Relaxed surfaces of CrCuCoNiH4 (I-4m2)

Miller indices refer to the conventional cell with roughly a = 3.8 Å, c = 7.7 Å. A slab's termination, or an adsorbate's site, needn't be the most stable one. Unless it was free, the lattice is the bulk crystal's, which may come from another functional.

A (112) slab (5 Co, 5 Cr, 5 Cu, 20 H and 5 Ni atoms, net moment 25.2 μB), relaxed in r2SCAN:
40
Lattice="4.7023 0 0 0 5.3135 0 0 0 25.1646" pbc="T T F"
H 2.554 1.473 7.211
H 4.645 5.273 7.288
Cr 1.677 0.088 8.11
Co 3.983 1.378 8.138
Cu 1.842 2.741 8.162
Ni 4.093 4.137 8.368
H 0.755 1.509 8.887
H 3.434 2.893 9.21
H 0.986 3.954 9.157
H 3.132 0.007 9.322
Cr 0.232 2.582 10.343
Ni 2.603 1.225 10.442
Co 2.534 3.909 10.392
Cu 0.278 5.271 10.458
H 1.783 2.551 11.378
H 3.95 3.882 11.368
H 1.852 5.186 11.514
H 4.32 1.256 11.571
Co 1.049 1.273 12.582
Cu 3.401 2.566 12.582
Ni 1.049 3.905 12.582
Cr 3.401 5.207 12.582
H 2.481 1.256 13.594
H 0.247 5.186 13.651
H 0.315 2.551 13.786
H 2.851 3.882 13.797
Ni 4.199 1.225 14.722
Cu 1.821 5.271 14.707
Cr 1.867 2.582 14.822
Co 4.268 3.909 14.773
H 3.669 0.007 15.842
H 3.368 2.893 15.955
H 1.113 3.954 16.007
H 1.344 1.509 16.277
Ni 2.709 4.137 16.796
Co 2.818 1.378 17.027
Cu 0.257 2.741 17.003
Cr 0.422 0.088 17.054
H 2.156 5.273 17.876
H 4.247 1.473 17.954

A (101) slab (8 Co, 8 Cr, 8 Cu, 32 H and 8 Ni atoms, net moment 36.7 μB), relaxed in r2SCAN with the first 24 atoms held:
64
Lattice="4.7023 0 0 -1.7003 6.8887 0 0 0 26.9612" pbc="T T F"
Cr 1.7 1.308 11.367
Cr 3.201 4.753 11.367
H 2.646 2.945 11.47
H -0.555 6.39 11.47
H 3.246 0.635 12.183
Co 4.051 2.333 12.212
H 0.044 4.079 12.183
Co 0.85 5.777 12.212
H 0.755 1.72 12.955
H 2.256 5.165 12.955
Cu 1.7 3.357 13.058
Cu -1.501 6.802 13.058
Ni 2.55 0.938 13.903
H 3.356 2.636 13.932
Ni -0.651 4.382 13.903
H 0.155 6.08 13.932
Cr 0.199 1.962 14.749
Cr 1.7 5.407 14.749
H 4.346 0.155 14.852
H 1.145 3.599 14.852
H 1.745 1.289 15.565
Co 2.55 2.987 15.594
H 3.246 4.733 15.565
Co -0.651 6.431 15.594
H 0.394 6.01 6.746
H 1.655 1.695 7.125
H 2.918 4.74 7.317
Ni -0.96 6.498 7.395
Ni 2.45 3.095 7.516
H 4.015 2.359 7.617
Cr 3.03 0.564 7.786
Cr 0.111 4.268 7.784
Co 0.723 1.72 8.67
H 2.824 6.873 8.7
H 1.519 3.584 8.872
Co 2.431 5.129 8.93
H 2.133 1.081 9.547
H -0.863 4.499 9.606
Cu 3.278 2.653 9.733
Cu 0.08 6.135 9.689
H 1.773 5.514 10.437
Ni 4.052 0.302 10.517
Ni 0.829 3.712 10.479
H 0.074 1.958 10.61
H 4.062 2.308 16.445
H 0.744 5.908 16.357
Cu 3.294 0.61 16.469
Cu 0.207 4.01 16.46
Ni 0.881 1.611 17.189
Ni 2.655 4.969 17.179
H -1.382 6.541 17.26
H 1.976 3.458 17.388
H -0.257 4.55 18.085
Cr 0.126 6.356 18.314
Cr 3.287 2.386 18.449
Co 2.453 6.793 18.811
Co 1.057 3.929 18.871
H 2.902 0.796 19.413
H 1.391 5.521 19.409
Cu 0.961 1.637 19.61
Cu 3.392 4.64 19.672
H 2.224 3.233 19.825
H -0.117 3.302 19.877
H -0.967 6.461 19.858

A (213) slab (8 Co, 8 Cr, 8 Cu, 32 H and 8 Ni atoms, net moment 39.7 μB), relaxed in r2SCAN with the first 24 atoms held:
64
Lattice="4.7023 0 0 1.501 8.2661 0 0 0 26.4438" pbc="T T F"
Co 2.55 2.098 11.331
H 3.356 6.222 11.367
Cu 4.902 3.379 11.683
H 5.847 7.477 11.812
H 1.745 0.537 11.999
Ni 2.55 4.66 12.035
H 3.956 1.843 12.259
Cr 4.902 5.941 12.387
Co 2.55 7.222 12.74
H 1.855 3.079 12.776
Cu 3.401 0.236 13.092
H 4.346 4.334 13.221
Ni 1.049 1.517 13.444
H 1.745 5.66 13.408
H 3.956 6.967 13.668
Cr 3.401 2.798 13.797
Co 1.049 4.079 14.149
H 1.855 8.202 14.185
Cu 3.401 5.36 14.501
H 2.845 1.191 14.63
H 4.946 2.517 14.817
Ni 5.752 6.64 14.853
H 2.455 3.824 15.077
Cr 3.401 7.921 15.206
H 5.95 7.364 7.302
H 2.455 0.463 7.63
H 2.181 5.316 7.961
Cr 3.007 7.148 8.032
Ni 5.456 5.979 8.148
Co 3.882 0.201 8.521
H 4.715 4.239 8.551
Cu 1.673 1.446 8.793
H 4.464 6.875 9.155
H 0.645 0.027 9.286
Ni 4.077 2.729 9.319
Cr 1.716 3.98 9.399
H 3.386 1.325 9.927
Co 4.065 5.186 9.925
H 1.164 2.364 10.287
Cu 1.791 6.498 10.345
H 3.157 3.643 10.567
Ni 4.06 7.73 10.67
Cr 0.215 0.814 10.933
H 5.506 4.953 10.91
H 5.168 5.125 15.445
Co 4.281 0.933 15.535
Cu 1.796 2.307 15.927
Ni 4.241 3.504 16.231
H 2.829 6.394 16.235
H 4.901 7.81 16.351
Cr 1.898 4.85 16.63
H 1.06 0.616 16.66
H 3.633 1.991 17.024
Co 4.279 6.099 17.048
Cu 1.789 7.399 17.343
Ni 2.707 0.495 17.515
H 3.52 4.483 17.553
H 5.693 5.85 17.978
Cr 0.412 1.635 18.166
Co 2.79 2.934 18.232
Cu 5.185 4.091 18.555
H 2.211 1.387 18.81
H 4.124 2.855 19.247
H 1.915 3.713 19.306

A (001) slab (3 Co, 3 Cr, 3 Cu, 12 H and 3 Ni atoms, net moment 15 μB), relaxed in r2SCAN with the first 8 atoms held:
24
Lattice="3.7572 0 0 0 3.7572 0 0 0 24.2835" pbc="T T F"
H 0 1.879 11.02
Cu 0 0 11.257
Cr 1.879 1.879 11.257
H 1.879 0 11.493
H 1.879 1.879 13.13
Co 1.879 0 13.197
Ni 0 1.879 13.197
H 0 0 13.264
H 1.879 0 6.808
Cr 0 0 7.363
H 0 1.879 7.426
Cu 1.879 1.879 7.496
H 0 0 9.268
Co 0 1.879 9.3
Ni 1.879 0 9.354
H 1.879 1.879 9.378
H 1.879 0 14.915
Cr 0 0 15.136
Cu 1.879 1.879 15.114
H 0 1.879 15.27
Ni 1.879 0 17.021
Co 0 1.879 17.029
H 0 0 17.206
H 1.879 1.879 17.404

A (112) slab (10 Co, 10 Cr, 10 Cu, 40 H and 10 Ni atoms, net moment 48.7 μB), relaxed in r2SCAN:
80
Lattice="5.3135 0 0 0 9.4047 0 0 0 25.3161" pbc="T T F"
H 4.034 5.264 7.327
H 4.117 0.536 7.369
H 2.592 3.162 7.435
H 0.158 7.706 7.416
H 2.651 7.992 7.424
Cr 2.699 1.379 8.229
Cu 5.308 6.12 8.165
Cr 2.655 6.19 8.159
Cu 0.024 1.338 8.285
Co 3.991 3.863 8.268
Ni 1.309 8.407 8.316
Co 4.025 8.519 8.331
Ni 1.43 3.759 8.453
H 4.088 2.388 9.068
H 1.284 2.116 9.281
H 0.196 4.466 9.266
H 3.979 7.061 9.262
H 2.635 4.754 9.419
H 0.205 9.17 9.365
H 1.286 6.759 9.455
Co 1.306 0.629 10.447
Cr 5.278 2.962 10.437
Cu 2.638 7.757 10.429
Ni 3.939 0.605 10.539
Cu 2.65 2.911 10.522
Co 1.276 5.368 10.462
Ni 3.898 5.353 10.482
Cr 5.277 7.674 10.494
H 5.176 1.4 11.437
H 1.277 3.947 11.434
H 5.201 6.071 11.425
H 1.286 8.637 11.462
H 2.548 1.336 11.577
H 2.556 6.062 11.58
H 3.963 3.545 11.664
H 3.96 8.268 11.7
Cu 5.282 4.506 12.626
Ni 1.332 2.152 12.658
Co 4.009 2.152 12.658
Cr 2.613 4.505 12.658
Ni 1.333 6.854 12.658
Co 3.973 6.854 12.658
Cr 2.613 9.203 12.658
Cu 5.282 9.202 12.69
H 3.96 5.441 13.616
H 3.963 0.759 13.652
H 2.548 2.968 13.739
H 2.556 7.646 13.736
H 1.277 0.357 13.882
H 5.176 2.904 13.879
H 1.286 5.072 13.854
H 5.201 7.638 13.891
Cu 2.65 1.393 14.794
Ni 3.939 3.699 14.777
Cr 5.277 6.035 14.822
Ni 3.898 8.355 14.834
Cr 5.278 1.342 14.88
Co 1.306 3.675 14.869
Cu 2.638 5.951 14.887
Co 1.276 8.341 14.854
H 1.286 6.949 15.861
H 2.635 8.954 15.898
H 1.284 2.188 16.035
H 0.205 4.538 15.951
H 3.979 6.647 16.055
H 0.196 9.242 16.051
H 4.088 1.916 16.249
Ni 1.43 0.544 16.863
Co 3.991 0.44 17.048
Cu 0.024 2.966 17.032
Co 4.025 5.189 16.986
Ni 1.309 5.302 17
Cr 2.699 2.925 17.087
Cr 2.655 7.518 17.157
Cu 5.308 7.589 17.151
H 2.592 1.141 17.882
H 4.117 3.767 17.948
H 2.651 5.716 17.892
H 0.158 6.002 17.9
H 4.034 8.444 17.989
